Relaxed structures: Fm-3m LiCl(100) on Pbam Pb3O4(100)

8 cells of LiCl(100) on 3 of Pb3O4(100), with [010] along [010]; the film is strained by +1.5% and −2.8% in the plane and +0.7% along its normal. The learned potential PET-MAD placed the film on the substrate, for up to three pairs of terminations. DFT then relaxed up to 6 Å on each side of the interface, with the rest of the substrate held and the rest of the film rigid, and the same atoms of each slab alone.

The interface (64 Cl, 64 Li, 84 O and 63 Pb atoms), relaxed in r2SCAN+rVV10:
275
Lattice="0 9.8833 0 -10.317 0 0 0 0 56" pbc="T T F"
O -8.593 1.006 6.519
O -5.154 1.006 6.519
O -1.715 1.006 6.519
O -10.315 8.006 6.55
O -6.876 8.006 6.55
O -3.437 8.006 6.55
Pb -10.314 0.054 7.435
Pb -6.875 0.054 7.435
Pb -3.436 0.054 7.435
Pb -8.596 6.942 7.53
Pb -5.157 6.942 7.53
Pb -1.718 6.942 7.53
Pb -8.596 3.101 7.569
Pb -5.157 3.101 7.569
Pb -1.718 3.101 7.569
O -10.315 1.98 8.57
O -6.876 1.98 8.57
O -3.437 1.98 8.57
O -8.597 8.987 8.613
O -5.158 8.987 8.613
O -1.719 8.987 8.613
O -8.598 4.048 9.812
O -5.159 4.048 9.812
O -1.72 4.048 9.812
O -6.881 6.847 9.899
O -3.442 6.847 9.899
O -0.003 6.847 9.899
Pb -8.594 1.833 10.895
Pb -5.155 1.833 10.895
Pb -1.716 1.833 10.895
Pb -6.878 4.949 10.927
Pb -3.439 4.949 10.927
Pb 0 4.949 10.927
Pb -8.601 8.053 10.93
Pb -5.162 8.053 10.93
Pb -1.723 8.053 10.93
O -6.878 3.029 11.929
O -3.439 3.029 11.929
O 0 3.029 11.929
O -8.598 5.833 12.026
O -5.159 5.833 12.026
O -1.72 5.833 12.026
O -8.598 0.891 13.215
O -5.159 0.891 13.215
O -1.72 0.891 13.215
O -6.878 7.971 13.312
O -3.439 7.971 13.312
O 0 7.971 13.312
Pb -6.878 0 14.322
Pb -3.439 0 14.322
Pb 0 0 14.322
Pb -8.598 3.094 14.27
Pb -5.159 3.094 14.27
Pb -1.72 3.094 14.27
Pb -8.598 6.789 14.375
Pb -5.159 6.789 14.375
Pb -1.72 6.789 14.375
O -6.878 1.912 15.333
O -3.439 1.912 15.333
O 0 1.912 15.333
O -8.598 8.992 15.43
O -5.159 8.992 15.43
O -1.72 8.992 15.43
O -8.598 4.051 16.619
O -5.159 4.051 16.619
O -1.72 4.051 16.619
O -6.878 6.854 16.716
O -3.439 6.854 16.716
O 0 6.854 16.716
Pb -8.598 1.848 17.674
Pb -5.159 1.848 17.674
Pb -1.72 1.848 17.674
Pb -6.878 4.942 17.726
Pb -3.439 4.942 17.726
Pb 0 4.942 17.726
Pb -8.598 8.036 17.779
Pb -5.159 8.036 17.779
Pb -1.72 8.036 17.779
O -6.878 3.029 18.737
O -3.439 3.029 18.737
O 0 3.029 18.737
O -8.598 5.833 18.834
O -5.159 5.833 18.834
O -1.72 5.833 18.834
O -8.598 0.891 20.023
O -5.159 0.891 20.023
O -1.72 0.891 20.023
O -6.878 7.971 20.12
O -3.439 7.971 20.12
O 0 7.971 20.12
Pb -6.878 0 21.13
Pb -3.439 0 21.13
Pb 0 0 21.13
Pb -8.598 3.094 21.078
Pb -5.159 3.094 21.078
Pb -1.72 3.094 21.078
Pb -8.598 6.789 21.183
Pb -5.159 6.789 21.183
Pb -1.72 6.789 21.183
O -6.878 1.912 22.141
O -3.439 1.912 22.141
O 0 1.912 22.141
O -8.598 8.992 22.238
O -5.159 8.992 22.238
O -1.72 8.992 22.238
O -8.598 4.051 23.427
O -5.159 4.051 23.427
O -1.72 4.051 23.427
O -6.878 6.854 23.524
O -3.439 6.854 23.524
O 0 6.854 23.524
Pb -5.143 1.844 24.376
Pb -8.614 1.858 24.423
Pb -6.88 4.936 24.539
Pb -3.427 4.934 24.521
Pb -0.011 4.936 24.524
Pb -8.596 8.03 24.574
Pb -5.16 8.034 24.56
Pb -1.72 8.024 24.554
Pb -1.716 1.844 24.799
O -6.877 3.022 25.525
O -10.281 3.056 25.564
O -3.474 3.053 25.553
O -8.612 5.827 25.638
O -5.152 5.833 25.626
O -1.716 5.838 25.643
O -5.058 0.865 26.669
O -6.911 7.89 26.744
O -8.756 0.837 26.768
O -3.416 7.868 26.93
O -0.007 7.879 27.033
O -1.72 1.019 27.148
Pb -6.884 0.003 27.702
Pb -5.099 2.991 27.717
Pb -8.722 2.957 27.831
Pb -8.539 6.77 27.944
Pb -5.209 6.791 27.902
Pb -1.738 6.704 27.953
Pb -3.481 9.783 27.988
Pb -10.303 9.756 28.115
O -6.878 1.95 28.547
Pb -1.763 2.8 28.783
O -5.294 8.902 28.784
O -8.418 8.918 28.936
O -3.739 1.696 29.094
O -1.776 8.861 29.07
O -10.128 1.676 29.194
Li -7.697 9.062 30.796
Li -4.55 1.522 30.923
Cl -9.456 4.27 30.892
Cl -4.699 4.206 31.047
Li -1.948 8.873 31.034
Li -9.684 1.705 31.149
Cl -7.108 6.744 31.296
Cl -1.962 6.412 31.399
Cl -7.17 1.52 31.526
Cl -1.89 1.942 31.517
Li -7.131 4.004 31.586
Cl -9.928 9.022 31.608
Cl -4.258 9.088 31.595
Li -9.711 6.556 31.713
Li -4.684 6.749 31.697
Li -2.455 4.191 31.896
Li -7.126 1.565 33.968
Cl -7.151 4.161 34.01
Li -4.536 9.16 34.018
Li -1.98 1.622 34.12
Cl -9.727 1.724 34.069
Cl -4.545 1.731 34.084
Cl -9.713 6.536 34.079
Cl -4.566 6.55 34.066
Li -7.139 6.671 34.056
Li -1.983 6.671 34.108
Li -9.724 9.136 34.084
Li -9.709 4.096 34.237
Cl -1.997 4.171 34.163
Cl -7.146 9.047 34.153
Cl -1.959 9.074 34.182
Li -4.66 4.1 34.265
Li -9.724 1.668 36.667
Cl -7.144 1.668 36.667
Li -4.565 1.668 36.667
Cl -1.986 1.668 36.667
Cl -9.724 4.139 36.667
Li -7.144 4.139 36.667
Cl -4.565 4.139 36.667
Li -1.986 4.139 36.667
Li -9.724 6.61 36.667
Cl -7.144 6.61 36.667
Li -4.565 6.61 36.667
Cl -1.986 6.61 36.667
Cl -9.724 9.081 36.667
Li -7.144 9.081 36.667
Cl -4.565 9.081 36.667
Li -1.986 9.081 36.667
Cl -9.724 1.668 39.227
Li -7.144 1.668 39.227
Cl -4.565 1.668 39.227
Li -1.986 1.668 39.227
Li -9.724 4.139 39.227
Cl -7.144 4.139 39.227
Li -4.565 4.139 39.227
Cl -1.986 4.139 39.227
Cl -9.724 6.61 39.227
Li -7.144 6.61 39.227
Cl -4.565 6.61 39.227
Li -1.986 6.61 39.227
Li -9.724 9.081 39.227
Cl -7.144 9.081 39.227
Li -4.565 9.081 39.227
Cl -1.986 9.081 39.227
Li -9.724 1.668 41.787
Cl -7.144 1.668 41.787
Li -4.565 1.668 41.787
Cl -1.986 1.668 41.787
Cl -9.724 4.139 41.787
Li -7.144 4.139 41.787
Cl -4.565 4.139 41.787
Li -1.986 4.139 41.787
Li -9.724 6.61 41.787
Cl -7.144 6.61 41.787
Li -4.565 6.61 41.787
Cl -1.986 6.61 41.787
Cl -9.724 9.081 41.787
Li -7.144 9.081 41.787
Cl -4.565 9.081 41.787
Li -1.986 9.081 41.787
Cl -9.724 1.668 44.347
Li -7.144 1.668 44.347
Cl -4.565 1.668 44.347
Li -1.986 1.668 44.347
Li -9.724 4.139 44.347
Cl -7.144 4.139 44.347
Li -4.565 4.139 44.347
Cl -1.986 4.139 44.347
Cl -9.724 6.61 44.347
Li -7.144 6.61 44.347
Cl -4.565 6.61 44.347
Li -1.986 6.61 44.347
Li -9.724 9.081 44.347
Cl -7.144 9.081 44.347
Li -4.565 9.081 44.347
Cl -1.986 9.081 44.347
Li -9.711 1.672 46.944
Cl -7.145 1.667 46.879
Li -4.553 1.672 46.944
Cl -1.986 1.667 46.879
Cl -9.724 4.138 46.879
Li -7.132 4.143 46.944
Cl -4.566 4.138 46.879
Li -1.974 4.143 46.944
Li -9.711 6.614 46.944
Cl -7.145 6.609 46.879
Li -4.553 6.614 46.944
Cl -1.986 6.609 46.879
Cl -9.724 9.08 46.879
Li -7.132 9.085 46.944
Cl -4.566 9.08 46.879
Li -1.974 9.085 46.944
Li -7.14 1.671 49.315
Li -1.982 1.671 49.315
Li -9.72 4.141 49.315
Li -4.561 4.141 49.315
Li -7.14 6.612 49.315
Li -1.982 6.612 49.315
Li -9.72 9.083 49.315
Li -4.561 9.083 49.315
Cl -9.72 1.668 49.497
Cl -4.561 1.668 49.497
Cl -7.141 4.138 49.497
Cl -1.982 4.138 49.497
Cl -9.72 6.609 49.497
Cl -4.561 6.609 49.497
Cl -7.141 9.08 49.497
Cl -1.982 9.08 49.497

The strained slab of Fm-3m LiCl(100) alone (64 Cl and 64 Li atoms), relaxed in r2SCAN+rVV10:
128
Lattice="0 9.8833 0 -10.317 0 0 0 0 32" pbc="T T F"
Cl -7.141 1.669 7.012
Cl -1.983 1.668 7.01
Cl -9.723 4.136 7.011
Cl -4.566 4.14 7.011
Cl -7.146 6.61 7.012
Cl -1.987 6.609 7.013
Cl -9.727 9.077 7.013
Cl -4.568 9.079 7.009
Li -9.737 1.67 7.205
Li -4.571 1.667 7.204
Li -7.154 4.14 7.204
Li -2 4.151 7.202
Li -9.717 6.608 7.203
Li -4.574 6.611 7.205
Li -7.143 9.08 7.204
Li -1.986 9.083 7.203
Li -7.142 1.668 9.545
Li -1.984 1.67 9.549
Li -9.724 9.081 9.546
Cl -9.726 1.666 9.63
Cl -4.567 1.668 9.629
Li -9.73 4.139 9.553
Cl -7.144 4.14 9.63
Li -4.57 4.14 9.554
Cl -1.987 4.139 9.63
Cl -9.725 6.609 9.63
Li -7.145 6.611 9.564
Cl -4.568 6.61 9.63
Li -1.982 6.611 9.552
Cl -7.146 9.082 9.63
Li -4.565 9.082 9.554
Cl -1.987 9.081 9.629
Li -9.726 1.669 12.161
Cl -7.147 1.669 12.161
Li -4.568 1.669 12.161
Cl -1.988 1.669 12.161
Cl -9.726 4.139 12.161
Li -7.147 4.139 12.161
Cl -4.568 4.139 12.161
Li -1.988 4.139 12.161
Li -9.726 6.61 12.161
Cl -7.147 6.61 12.161
Li -4.568 6.61 12.161
Cl -1.988 6.61 12.161
Cl -9.726 9.081 12.161
Li -7.147 9.081 12.161
Cl -4.568 9.081 12.161
Li -1.988 9.081 12.161
Cl -9.726 1.669 14.721
Li -7.147 1.669 14.721
Cl -4.568 1.669 14.721
Li -1.988 1.669 14.721
Li -9.726 4.139 14.721
Cl -7.147 4.139 14.721
Li -4.568 4.139 14.721
Cl -1.988 4.139 14.721
Cl -9.726 6.61 14.721
Li -7.147 6.61 14.721
Cl -4.568 6.61 14.721
Li -1.988 6.61 14.721
Li -9.726 9.081 14.721
Cl -7.147 9.081 14.721
Li -4.568 9.081 14.721
Cl -1.988 9.081 14.721
Li -9.726 1.669 17.281
Cl -7.147 1.669 17.281
Li -4.568 1.669 17.281
Cl -1.988 1.669 17.281
Cl -9.726 4.139 17.281
Li -7.147 4.139 17.281
Cl -4.568 4.139 17.281
Li -1.988 4.139 17.281
Li -9.726 6.61 17.281
Cl -7.147 6.61 17.281
Li -4.568 6.61 17.281
Cl -1.988 6.61 17.281
Cl -9.726 9.081 17.281
Li -7.147 9.081 17.281
Cl -4.568 9.081 17.281
Li -1.988 9.081 17.281
Cl -9.726 1.669 19.841
Li -7.147 1.669 19.841
Cl -4.568 1.669 19.841
Li -1.988 1.669 19.841
Li -9.726 4.139 19.841
Cl -7.147 4.139 19.841
Li -4.568 4.139 19.841
Cl -1.988 4.139 19.841
Cl -9.726 6.61 19.841
Li -7.147 6.61 19.841
Cl -4.568 6.61 19.841
Li -1.988 6.61 19.841
Li -9.726 9.081 19.841
Cl -7.147 9.081 19.841
Li -4.568 9.081 19.841
Cl -1.988 9.081 19.841
Li -9.714 1.672 22.438
Cl -7.147 1.667 22.372
Li -4.555 1.672 22.438
Cl -1.989 1.667 22.372
Cl -9.727 4.138 22.372
Li -7.135 4.143 22.438
Cl -4.568 4.138 22.372
Li -1.976 4.143 22.438
Li -9.714 6.614 22.438
Cl -7.147 6.609 22.372
Li -4.555 6.614 22.438
Cl -1.989 6.609 22.372
Cl -9.727 9.08 22.372
Li -7.135 9.085 22.438
Cl -4.568 9.08 22.372
Li -1.976 9.085 22.438
Li -7.143 1.671 24.809
Li -1.984 1.671 24.809
Li -9.722 4.142 24.809
Li -4.564 4.142 24.809
Li -7.143 6.612 24.809
Li -1.984 6.612 24.809
Li -9.722 9.083 24.809
Li -4.564 9.083 24.809
Cl -9.723 1.668 24.991
Cl -4.564 1.668 24.991
Cl -7.143 4.139 24.991
Cl -1.985 4.139 24.991
Cl -9.723 6.609 24.991
Cl -4.564 6.609 24.991
Cl -7.143 9.08 24.991
Cl -1.985 9.08 24.991
